Relaxed point defects in AsMoTe2 (P-3m1)

Each is one defect in a periodic cell, named by the atoms that it adds and removes. Nearby atoms may have rearranged, and its site needn't be the most stable one. Unless it was free, the lattice is the bulk crystal's, which may come from another functional.

Te in place of one Mo atom (As18Mo17Te37, charge +2), relaxed in r2SCAN+rVV10:
72
Lattice="10.6513 0 0 5.3256 9.2243 0 0 0 18.7682" pbc="T T T"
As 8.859 5.125 0.646
As 7.093 8.188 0.646
As 7.112 2.037 0.695
As 10.643 2.045 0.658
As 3.536 2.053 0.662
As 5.317 5.119 0.673
As 12.422 5.11 0.664
As 10.639 8.193 0.669
As 14.195 8.217 0.7
Te 8.762 0.956 3.846
Te 1.911 0.831 3.871
Te 5.3 1.029 3.86
Te 10.545 4.331 3.865
Te 8.93 7.221 3.9
Te 12.411 7.163 3.876
Te 3.529 4.092 3.959
Te 7.109 4.128 3.961
Te 5.352 7.157 3.957
Mo 6.991 2.043 5.682
Mo 5.308 5.11 5.736
Mo 14.156 8.108 5.68
Mo 10.673 8.231 5.725
Mo 3.619 2.012 5.762
Mo 12.413 5.198 5.761
Mo 8.847 5.271 5.752
Mo 7.195 8.105 5.753
Te 11.366 2.473 5.863
Te 8.909 1.043 7.235
Te 7.106 4.092 7.501
Te 5.318 7.175 7.506
Te 5.365 1.033 7.583
Te 3.547 4.105 7.558
Te 8.947 7.231 7.603
Te 12.449 7.22 7.569
Te 1.998 0.801 7.727
Te 10.56 4.421 7.726
Te 7.081 2.018 11.241
Te 10.624 2.021 11.243
Te 5.299 5.096 11.243
Te 10.625 8.172 11.246
Te 14.176 8.176 11.243
Te 3.528 2.026 11.252
Te 8.845 5.098 11.253
Te 12.407 5.098 11.252
Te 7.072 8.168 11.252
Mo 1.753 1 13.046
Mo 5.306 0.998 13.046
Mo 7.076 4.073 13.047
Mo 10.63 4.075 13.046
Mo 5.301 7.149 13.048
Mo 8.854 7.152 13.05
Mo 12.403 7.153 13.048
Mo 8.856 1.001 13.05
Mo 3.531 4.077 13.054
Te 3.522 2.016 14.833
Te 7.071 2.017 14.833
Te 10.626 2.02 14.832
Te 5.3 5.096 14.835
Te 8.845 5.093 14.833
Te 12.396 5.095 14.835
Te 7.069 8.168 14.834
Te 10.623 8.17 14.837
Te 14.172 8.168 14.833
As 8.874 7.175 18.047
As 1.769 1.022 18.053
As 5.332 1.027 18.089
As 8.87 1.02 18.067
As 3.551 4.102 18.056
As 7.087 4.086 18.069
As 10.644 4.099 18.055
As 5.305 7.172 18.073
As 12.432 7.18 18.091

Te in place of one Mo atom (As18Mo17Te37, charge +4), relaxed in r2SCAN+rVV10:
72
Lattice="10.6513 0 0 5.3256 9.2243 0 0 0 18.7682" pbc="T T T"
As 3.568 2.055 0.613
As 7.116 2.053 0.609
As 10.664 2.054 0.635
As 5.333 5.13 0.638
As 7.104 8.213 0.645
As 10.666 8.21 0.621
As 14.22 8.209 0.631
As 8.887 5.125 0.661
As 12.434 5.125 0.652
Te 5.372 1.058 3.793
Te 10.638 4.36 3.795
Te 12.46 7.317 3.844
Te 2.002 1.061 3.918
Te 3.517 4.107 3.942
Te 7.083 4.136 3.912
Te 8.896 7.318 3.878
Te 8.71 1.098 3.951
Te 5.342 7.209 3.994
Mo 8.801 5.304 5.64
Mo 12.445 5.331 5.649
Mo 3.812 1.992 5.749
Mo 5.317 5.092 5.729
Mo 10.705 8.301 5.725
Mo 6.885 2.056 5.758
Mo 7.176 8.198 5.787
Mo 14.145 8.184 5.789
Te 10.697 1.291 5.967
Te 10.624 4.165 7.235
Te 3.473 4.113 7.472
Te 7.137 4.152 7.507
Te 5.333 7.151 7.556
Te 8.95 7.19 7.565
Te 12.412 7.198 7.597
Te 5.376 1.019 7.717
Te 2.15 0.926 7.761
Te 8.574 0.963 7.775
Te 3.531 2.008 11.276
Te 7.082 2.01 11.277
Te 10.631 2.009 11.264
Te 5.305 5.082 11.262
Te 8.862 5.079 11.264
Te 12.399 5.08 11.261
Te 7.08 8.151 11.27
Te 10.63 8.155 11.271
Te 14.184 8.153 11.271
Mo 1.757 0.985 13.066
Mo 5.31 0.985 13.069
Mo 8.862 0.986 13.069
Mo 3.533 4.066 13.064
Mo 7.083 4.066 13.067
Mo 10.635 4.061 13.07
Mo 5.31 7.131 13.071
Mo 8.861 7.134 13.068
Mo 12.409 7.135 13.066
Te 3.526 2.008 14.842
Te 7.078 2.008 14.844
Te 10.628 2.003 14.846
Te 5.299 5.077 14.848
Te 8.85 5.081 14.847
Te 12.401 5.082 14.845
Te 7.077 8.153 14.845
Te 10.627 8.154 14.847
Te 14.176 8.153 14.845
As 1.789 1.033 18.031
As 5.344 1.03 18.017
As 8.901 1.033 18.022
As 3.562 4.118 18.035
As 7.113 4.119 18.04
As 5.345 7.182 18.039
As 12.448 7.173 18.046
As 10.661 4.117 18.055
As 8.883 7.176 18.058

Te in place of one Mo atom (As18Mo17Te37, charge -2), relaxed in r2SCAN+rVV10:
72
Lattice="10.6513 0 0 5.3256 9.2243 0 0 0 18.7682" pbc="T T T"
As 7.099 2.049 0.719
As 10.653 2.02 0.739
As 3.555 2.059 0.7
As 5.313 5.12 0.74
As 7.095 8.195 0.743
As 14.203 8.189 0.74
As 8.857 5.11 0.809
As 12.43 5.102 0.782
As 10.646 8.2 0.759
Te 2.042 0.97 3.849
Te 5.364 1.008 3.925
Te 8.666 0.979 3.899
Te 7.081 4.128 4.033
Te 10.637 4.195 4
Te 5.327 7.201 4.037
Te 8.895 7.181 4.042
Te 12.417 7.199 3.96
Te 3.509 4.091 4.073
Te 10.721 1.431 5.838
Mo 3.716 1.966 5.813
Mo 6.949 2.067 5.815
Mo 5.308 5.149 5.814
Mo 8.854 5.166 5.807
Mo 12.392 5.26 5.804
Mo 7.148 8.249 5.815
Mo 10.7 8.242 5.813
Mo 14.122 8.161 5.815
Te 3.501 4.092 7.547
Te 7.086 4.131 7.591
Te 10.637 4.194 7.616
Te 5.325 7.197 7.594
Te 8.899 7.172 7.582
Te 5.362 1.004 7.7
Te 8.652 0.972 7.738
Te 12.41 7.186 7.661
Te 2.054 0.961 7.788
Te 7.102 2.05 11.132
Te 10.651 2.042 11.119
Te 3.553 2.05 11.134
Te 5.322 5.123 11.114
Te 8.871 5.117 11.114
Te 12.426 5.118 11.117
Te 7.098 8.184 11.129
Te 10.649 8.191 11.122
Te 14.203 8.194 11.126
Mo 1.777 1.021 12.92
Mo 5.328 1.021 12.923
Mo 8.883 1.023 12.923
Mo 3.555 4.103 12.926
Mo 7.099 4.105 12.924
Mo 10.65 4.097 12.912
Mo 5.324 7.167 12.923
Mo 8.88 7.166 12.921
Mo 12.428 7.171 12.918
Te 3.55 2.046 14.715
Te 7.1 2.046 14.714
Te 10.653 2.048 14.715
Te 5.324 5.121 14.721
Te 8.876 5.115 14.714
Te 12.419 5.118 14.711
Te 7.1 8.19 14.712
Te 10.65 8.19 14.714
Te 14.197 8.193 14.715
As 1.78 1.013 18.108
As 5.336 1.005 18.109
As 8.877 1.011 18.113
As 3.546 4.122 18.096
As 7.099 4.113 18.121
As 5.326 7.167 18.118
As 10.637 4.108 18.175
As 8.882 7.144 18.159
As 12.418 7.153 18.153

Te in place of one Mo atom (As18Mo17Te37, charge +1, atomic moments summing to 0.9 μB), loosely relaxed in r2SCAN+rVV10:
72
Lattice="10.6513 0 0 5.3256 9.2243 0 0 0 18.7682" pbc="T T T"
As 7.117 2.033 0.697
As 10.646 2.048 0.653
As 3.544 2.054 0.669
As 5.324 5.126 0.692
As 8.876 5.123 0.67
As 12.426 5.121 0.671
As 7.098 8.204 0.669
As 10.647 8.197 0.679
As 14.198 8.224 0.693
Te 1.953 0.848 3.796
Te 10.575 4.383 3.789
Te 5.336 1.035 3.931
Te 8.931 7.231 3.868
Te 12.428 7.21 3.944
Te 3.549 4.111 3.961
Te 7.117 4.086 4.008
Te 5.311 7.197 4
Te 8.885 1.038 4.123
Mo 3.603 2.035 5.749
Te 11.312 2.463 5.724
Mo 12.424 5.188 5.746
Mo 8.838 5.306 5.739
Mo 7.21 8.089 5.739
Mo 7.002 2.019 5.785
Mo 5.327 5.132 5.758
Mo 14.135 8.142 5.784
Mo 10.643 8.222 5.77
Te 7.12 4.107 7.532
Te 5.331 7.188 7.539
Te 5.314 1.029 7.628
Te 3.551 4.113 7.552
Te 8.917 7.22 7.641
Te 12.413 7.186 7.61
Te 1.93 0.833 7.661
Te 8.715 0.939 7.678
Te 10.553 4.365 7.67
Te 3.526 2.015 11.214
Te 7.076 2.014 11.208
Te 10.626 2.012 11.206
Te 5.301 5.087 11.21
Te 8.849 5.088 11.217
Te 12.405 5.087 11.214
Te 7.075 8.16 11.216
Te 10.627 8.162 11.211
Te 14.179 8.16 11.208
Mo 1.756 0.992 13.007
Mo 5.305 0.992 13.007
Mo 8.855 0.992 13.005
Mo 3.532 4.068 13.012
Mo 7.079 4.068 13.01
Mo 10.631 4.068 13.006
Mo 5.306 7.14 13.01
Mo 8.857 7.143 13.009
Mo 12.406 7.142 13.007
Te 3.527 2.013 14.797
Te 7.076 2.012 14.792
Te 10.627 2.013 14.791
Te 5.304 5.088 14.8
Te 8.852 5.087 14.797
Te 12.403 5.087 14.796
Te 7.077 8.162 14.797
Te 10.629 8.162 14.798
Te 14.177 8.161 14.792
As 1.78 1.026 18.052
As 5.337 1.027 18.084
As 8.873 1.027 18.051
As 3.562 4.11 18.069
As 7.096 4.092 18.088
As 10.653 4.11 18.055
As 5.317 7.177 18.085
As 8.875 7.177 18.068
As 12.433 7.187 18.083

Te in place of one Mo atom (As18Mo17Te37, charge -1, atomic moments summing to 0.8 μB), loosely relaxed in r2SCAN+rVV10:
72
Lattice="10.6513 0 0 5.3256 9.2243 0 0 0 18.7682" pbc="T T T"
As 7.098 2.045 0.717
As 10.652 2.023 0.73
As 3.555 2.056 0.696
As 5.313 5.122 0.73
As 7.093 8.196 0.73
As 10.645 8.198 0.748
As 14.204 8.192 0.73
As 8.862 5.111 0.793
As 12.428 5.105 0.767
Te 2.033 0.965 3.838
Te 5.356 1.008 3.94
Te 8.668 0.976 3.889
Te 7.088 4.127 4.041
Te 10.64 4.192 4.022
Te 5.324 7.204 4.037
Te 8.895 7.199 4.035
Te 12.425 7.203 3.95
Te 3.509 4.098 4.063
Te 10.716 1.403 5.839
Mo 3.686 1.977 5.812
Mo 6.966 2.048 5.813
Mo 5.302 5.148 5.814
Mo 8.873 5.184 5.805
Mo 12.395 5.267 5.803
Mo 10.712 8.229 5.812
Mo 14.12 8.167 5.814
Mo 7.144 8.252 5.815
Te 3.502 4.099 7.556
Te 7.094 4.128 7.581
Te 10.639 4.19 7.589
Te 5.323 7.201 7.591
Te 8.9 7.188 7.587
Te 5.356 1.004 7.685
Te 12.42 7.192 7.67
Te 2.048 0.956 7.799
Te 8.654 0.965 7.751
Te 3.553 2.049 11.144
Te 7.1 2.048 11.139
Te 10.649 2.041 11.127
Te 5.322 5.121 11.126
Te 8.872 5.117 11.121
Te 12.425 5.117 11.124
Te 7.098 8.184 11.137
Te 10.648 8.191 11.131
Te 14.202 8.192 11.134
Mo 1.777 1.021 12.925
Mo 5.329 1.02 12.929
Mo 8.88 1.022 12.928
Mo 3.553 4.103 12.93
Mo 7.1 4.102 12.927
Mo 10.651 4.097 12.917
Mo 5.325 7.167 12.929
Mo 8.88 7.166 12.926
Mo 12.427 7.169 12.924
Te 3.549 2.044 14.72
Te 7.1 2.046 14.72
Te 10.651 2.046 14.719
Te 5.324 5.118 14.725
Te 8.876 5.115 14.719
Te 12.419 5.118 14.718
Te 7.1 8.19 14.719
Te 10.649 8.189 14.72
Te 14.196 8.191 14.72
As 1.78 1.016 18.103
As 5.335 1.006 18.105
As 8.876 1.015 18.107
As 3.544 4.119 18.097
As 7.102 4.11 18.123
As 8.882 7.146 18.147
As 5.325 7.168 18.109
As 12.419 7.156 18.143
As 10.638 4.107 18.161

Te in place of one As atom (As17Mo18Te37, charge -1), loosely relaxed in r2SCAN+rVV10:
72
Lattice="10.6513 0 0 5.3256 9.2243 0 0 0 18.7682" pbc="T T T"
As 7.254 1.968 0.373
As 14.224 8.393 0.377
As 10.744 8.25 0.535
As 3.569 1.952 0.732
As 5.245 5.085 0.746
As 8.809 5.214 0.671
As 12.352 5.199 0.719
As 7.158 8.085 0.672
Te 10.76 2.1 1.158
Te 1.783 0.997 4.089
Te 5.339 1.028 4.07
Te 8.858 1.015 4.096
Te 3.551 4.1 4.065
Te 7.103 4.097 4.073
Te 10.633 4.119 4.088
Te 5.325 7.177 4.074
Te 8.882 7.177 4.08
Te 12.436 7.183 4.068
Mo 3.552 2.044 5.862
Mo 10.65 2.046 5.863
Mo 7.093 2.052 5.881
Mo 5.323 5.121 5.865
Mo 8.864 5.132 5.884
Mo 12.424 5.126 5.862
Mo 7.103 8.181 5.884
Mo 10.655 8.199 5.868
Mo 14.2 8.189 5.881
Te 1.778 1.026 7.656
Te 5.323 1.026 7.662
Te 8.881 1.028 7.663
Te 3.548 4.098 7.65
Te 7.096 4.104 7.668
Te 10.655 4.1 7.656
Te 5.327 7.167 7.668
Te 8.887 7.179 7.674
Te 12.426 7.17 7.662
Te 3.56 2.051 11.15
Te 10.652 2.052 11.142
Te 5.321 5.124 11.126
Te 8.881 5.133 11.139
Te 12.432 5.135 11.149
Te 7.108 8.201 11.138
Te 7.105 2.051 11.155
Te 10.663 8.208 11.159
Te 14.203 8.205 11.156
Mo 1.781 1.032 12.925
Mo 5.336 1.032 12.95
Mo 8.889 1.036 12.948
Mo 3.556 4.107 12.934
Mo 7.098 4.122 12.916
Mo 10.66 4.106 12.925
Mo 5.34 7.166 12.916
Mo 8.885 7.183 12.934
Mo 12.435 7.184 12.95
Te 3.54 2.052 14.729
Te 7.109 2.079 14.73
Te 10.667 2.06 14.728
Te 5.325 5.125 14.721
Te 8.879 5.123 14.723
Te 12.422 5.118 14.731
Te 7.099 8.205 14.724
Te 10.653 8.202 14.737
Te 14.23 8.194 14.73
As 8.543 0.845 17.404
As 5.32 1.091 17.939
As 12.491 7.144 17.941
As 8.946 7.202 17.997
As 7.028 4.199 18.053
As 5.378 7.071 18.053
As 1.716 1.002 18.211
As 3.46 4.047 18.176
As 10.599 4.04 18.206

As in place of one Te atom (As39Mo38Te75, charge -1), relaxed in r2SCAN+rVV10:
152
Lattice="12.4265 9.2243 0 -1.7752 15.3738 0 3.5504 0 18.7682" pbc="T T T"
As -0.009 2.044 0.661
As 1.772 5.12 0.669
As 5.325 5.123 0.67
As -0.003 8.194 0.669
As 3.55 8.196 0.67
As 7.101 8.203 0.663
As 10.648 8.203 0.663
As 1.776 11.27 0.67
As 5.332 11.269 0.661
As 8.875 11.272 0.661
As -0.003 14.346 0.67
As 3.552 14.344 0.669
As 7.106 14.34 0.658
As 10.644 14.339 0.658
As 1.772 17.42 0.669
As 5.326 17.418 0.669
As 8.875 17.418 0.668
As 7.1 20.497 0.67
As 10.65 20.497 0.67
Te 1.775 1.028 4.033
Te 3.551 4.101 4.035
Te 1.775 7.176 4.036
Te 5.326 7.176 4.037
Te 8.875 7.174 4.034
Te 0 10.25 4.035
Te 7.101 10.249 4.035
Te 3.551 10.251 4.035
Te 10.651 10.25 4.034
Te 1.776 13.325 4.033
Te 5.327 13.324 4.035
Te 8.877 13.323 4.035
Te 12.427 13.325 4.034
Te 3.55 16.399 4.035
Te 7.103 16.397 4.034
Te 10.651 16.399 4.035
Te 5.326 19.474 4.035
Te 8.877 19.472 4.035
Te 10.652 22.548 4.032
Mo 3.553 2.052 5.831
Mo 1.777 5.127 5.832
Mo 5.328 5.126 5.833
Mo 3.552 8.202 5.833
Mo 7.104 8.201 5.833
Mo 10.653 8.2 5.83
Mo 1.777 11.276 5.832
Mo 5.328 11.275 5.832
Mo 8.878 11.276 5.832
Mo 12.428 11.277 5.831
Mo 3.553 14.35 5.832
Mo 7.104 14.349 5.833
Mo 0.002 14.35 5.829
Mo 10.653 14.35 5.831
Mo 5.328 17.424 5.831
Mo 8.878 17.424 5.832
Mo 12.428 17.425 5.832
Mo 7.103 20.499 5.831
Mo 10.653 20.5 5.832
Te 1.776 1.025 7.627
Te 3.55 4.101 7.631
Te 1.775 7.176 7.631
Te 5.326 7.176 7.631
Te 8.878 7.174 7.631
Te 10.651 10.249 7.628
Te 3.55 10.251 7.631
Te 7.102 10.251 7.632
Te 1.774 13.326 7.629
Te 5.326 13.324 7.631
Te 8.877 13.324 7.632
Te 12.426 13.326 7.63
Te 3.551 16.4 7.63
Te 7.1 16.399 7.63
Te 10.651 16.398 7.631
Te 5.326 19.473 7.63
Te 8.876 19.474 7.63
Te 12.426 19.475 7.63
Te 10.651 22.549 7.629
Te 3.541 2.057 11.149
Te 1.775 5.113 11.149
Te 5.331 5.13 11.149
Te 10.662 8.203 11.149
Te 8.885 11.278 11.149
Te 12.427 11.271 11.069
Te 7.093 14.349 11.149
Te 10.651 14.334 11.148
Te 12.427 17.409 11.149
Te 10.653 20.49 11.147
Te 12.418 23.578 11.149
Te 8.884 5.126 11.154
Te 3.553 8.196 11.154
Te 7.113 8.204 11.152
Te 1.772 11.273 11.154
Te 5.327 11.276 11.154
Te 3.539 14.355 11.152
Te 5.317 17.43 11.153
Te 8.874 17.413 11.153
Mo 3.556 4.104 12.941
Mo 7.101 4.107 12.947
Mo 1.773 7.164 12.942
Mo 5.333 7.177 12.946
Mo 8.884 7.179 12.944
Mo 3.549 10.247 12.947
Mo 7.107 10.252 12.943
Mo 10.707 10.28 12.92
Mo 14.143 10.28 12.92
Mo 1.765 13.326 12.943
Mo 5.316 13.327 12.945
Mo 8.865 13.325 12.941
Mo 12.424 13.257 12.919
Mo 3.538 16.402 12.944
Mo 7.089 16.397 12.945
Mo 10.65 16.385 12.941
Mo 8.879 19.464 12.945
Mo 12.423 19.462 12.943
Mo 10.651 22.537 12.94
As 12.425 11.271 14.551
Te 3.499 2.051 14.728
Te 5.323 5.127 14.741
Te 8.887 5.131 14.737
Te 3.549 8.19 14.738
Te 7.116 8.207 14.739
Te 10.679 8.241 14.728
Te 1.768 11.278 14.737
Te 5.333 11.276 14.738
Te 8.927 11.273 14.729
Te 7.099 14.347 14.738
Te 10.676 14.304 14.728
Te 14.175 14.305 14.727
Te 3.535 14.356 14.737
Te 5.312 17.429 14.74
Te 8.877 17.408 14.737
Te 12.425 17.404 14.736
Te 10.653 20.497 14.738
Te 12.402 23.616 14.728
As 3.552 4.094 18.046
As 12.428 7.17 18.048
As 10.66 10.247 18.033
As 14.196 10.248 18.033
As 8.877 13.319 18.046
As 12.427 13.31 18.027
As 10.653 16.393 18.049
As 14.202 16.393 18.048
As 7.103 4.096 18.054
As 5.328 7.169 18.054
As 8.878 7.171 18.051
As 3.552 10.244 18.054
As 7.104 10.244 18.051
As 5.327 13.319 18.054
As 3.55 16.393 18.051
As 7.102 16.394 18.053
As 8.878 19.469 18.054
As 12.428 19.468 18.053
As 14.202 22.545 18.051
